Relaxed surfaces of ZnLi2Ni3O8 (P213)

Miller indices refer to the conventional cell with roughly a = 8.0 Å. A slab's termination, or an adsorbate's site, needn't be the most stable one. Unless it was free, the lattice is the bulk crystal's, which may come from another functional.

A (100) slab with H added as an adsorbate (1 H, 8 Li, 12 Ni, 32 O and 4 Zn atoms, net moment 1 μB), relaxed in r2SCAN with the first 15 atoms held:
57
Lattice="8.0229 0 0 0 8.0229 0 0 0 21.9932" pbc="T T F"
Li 5.287 6.454 6.207
O 1.284 5.089 6.556
O 3.249 6.71 6.555
O 5.12 1.121 6.676
O 4.868 4.707 6.674
Li 1.13 7.007 6.744
O 6.787 2.841 6.761
Ni 3.033 4.945 6.819
O 0.729 1.039 6.948
Ni 6.941 1.026 6.925
Ni 4.964 2.939 6.873
O 3.102 3.046 6.855
O 6.945 7.213 6.913
Zn 0.053 4.073 7.52
Zn 3.902 0.018 7.738
O 3.049 4.797 8.607
O 7.086 0.898 8.716
O 4.774 2.909 8.655
Ni 2.954 2.965 8.724
Li 5.058 4.975 8.739
O 0.835 7.214 8.739
Ni 0.924 1.01 8.77
O 2.757 1.111 8.784
O 1.069 2.906 8.835
O 7.044 5.205 8.814
Ni 7.025 7.04 8.759
O 5.153 7.02 8.925
Li 1.986 6.017 9.635
Li 5.992 2.024 9.839
O 2.856 2.976 10.584
O 0.936 1.181 10.67
Ni 0.985 3.043 10.718
O 7.173 3.204 10.719
O 0.912 4.895 10.701
Ni 7.096 5.02 10.722
O 5.244 5.142 10.715
O 6.943 6.929 10.653
Li 2.935 0.94 10.754
Ni 5.053 6.987 10.77
O 4.953 0.806 10.909
O 3.221 6.917 10.861
Zn 3.951 4.16 11.667
Zn 7.956 0.057 11.985
Li 7.186 2.949 12.629
O 1.063 3.185 12.566
O 7.24 5.012 12.552
Ni 3.002 6.952 12.65
Ni 4.956 0.899 12.71
Ni 1.033 5.039 12.663
O 4.906 7.095 12.655
O 3.132 0.713 12.828
O 1.203 6.882 12.838
O 2.874 5.157 12.911
O 6.696 1.098 12.97
O 4.599 2.771 13.002
Li 2.585 2.399 13.27
H 5.14 3.182 13.688

A (100) slab with H added as an adsorbate (1 H, 8 Li, 12 Ni, 32 O and 4 Zn atoms, net moment 1 μB), relaxed in r2SCAN with the first 15 atoms held:
57
Lattice="8.0229 0 0 0 8.0229 0 0 0 21.9932" pbc="T T F"
Li 5.287 6.454 6.207
O 1.284 5.089 6.556
O 3.249 6.71 6.555
O 5.12 1.121 6.676
O 4.868 4.707 6.674
Li 1.13 7.007 6.744
O 6.787 2.841 6.761
Ni 3.033 4.945 6.819
O 0.729 1.039 6.948
Ni 6.941 1.026 6.925
Ni 4.964 2.939 6.873
O 3.102 3.046 6.855
O 6.945 7.213 6.913
Zn 0.053 4.073 7.52
Zn 3.902 0.018 7.738
O 3.04 4.805 8.6
O 7.087 0.893 8.716
O 4.774 2.918 8.654
Ni 2.951 2.975 8.728
Li 5.03 4.98 8.738
O 0.842 7.22 8.746
Ni 0.932 1.019 8.769
O 2.762 1.121 8.784
O 1.065 2.917 8.84
O 7.047 5.198 8.844
Ni 7.027 7.045 8.762
O 5.156 7.018 8.911
Li 1.993 6.013 9.651
Li 5.99 2.028 9.848
O 2.848 3.008 10.581
O 0.965 1.201 10.659
Ni 0.981 3.061 10.736
O 7.164 3.212 10.744
O 0.89 4.913 10.722
Ni 7.074 5.029 10.694
O 5.228 5.132 10.7
O 6.947 6.924 10.657
Li 2.959 0.967 10.764
Ni 5.05 6.983 10.762
O 4.974 0.792 10.892
O 3.228 6.932 10.853
Zn 4.082 4.024 11.751
Zn 0.013 0.095 11.95
O 1.072 3.211 12.581
O 7.189 4.993 12.61
Ni 3.054 6.939 12.643
O 4.942 7.033 12.639
Ni 4.995 0.918 12.671
Li 6.866 2.92 12.739
Ni 1.099 5.046 12.67
O 3.167 0.694 12.822
O 1.238 6.872 12.824
O 4.789 2.689 12.92
O 2.911 5.124 12.885
H 6.689 5.76 12.94
O 6.747 1.017 12.95
Li 2.711 2.429 13.277

A (100) slab (8 Li, 12 Ni, 32 O and 4 Zn atoms), relaxed in r2SCAN with the first 15 atoms held:
56
Lattice="8.0229 0 0 0 8.0229 0 0 0 21.9932" pbc="T T F"
Li 5.287 6.454 6.207
O 1.284 5.089 6.556
O 3.249 6.71 6.555
O 5.12 1.121 6.676
O 4.868 4.707 6.674
Li 1.13 7.007 6.744
O 6.787 2.841 6.761
Ni 3.033 4.945 6.819
O 0.729 1.039 6.948
Ni 6.941 1.026 6.925
Ni 4.964 2.939 6.873
O 3.102 3.046 6.855
O 6.945 7.213 6.913
Zn 0.053 4.073 7.52
Zn 3.902 0.018 7.738
O 4.774 2.918 8.649
O 3.037 4.803 8.599
O 7.085 0.899 8.714
Ni 2.952 2.97 8.728
Li 5.055 4.978 8.734
O 0.842 7.218 8.745
Ni 0.927 1.015 8.77
O 2.759 1.117 8.785
O 1.065 2.916 8.849
O 7.07 5.204 8.832
Ni 7.028 7.042 8.759
O 5.158 7.012 8.911
Li 2.016 6.038 9.642
Li 5.994 2.031 9.853
O 2.852 2.993 10.583
O 6.944 6.93 10.646
O 0.94 1.19 10.664
Ni 0.981 3.03 10.736
Ni 7.083 5.03 10.726
O 5.251 5.131 10.709
Li 2.953 0.967 10.759
O 7.166 3.211 10.754
O 0.924 4.911 10.778
O 3.232 6.937 10.844
Ni 5.056 6.986 10.765
O 4.968 0.797 10.89
Zn 4.099 4.034 11.751
Zn 7.959 0.059 11.977
O 7.28 5.059 12.549
O 1.069 3.206 12.579
Ni 1.068 5.038 12.571
Ni 3.041 6.956 12.622
O 4.905 7.065 12.639
Ni 4.975 0.94 12.668
O 1.219 6.854 12.747
O 3.142 0.706 12.815
Li 6.863 3.002 12.756
O 2.888 5.137 12.814
O 6.721 1.07 12.941
O 4.763 2.705 12.935
Li 2.725 2.452 13.292
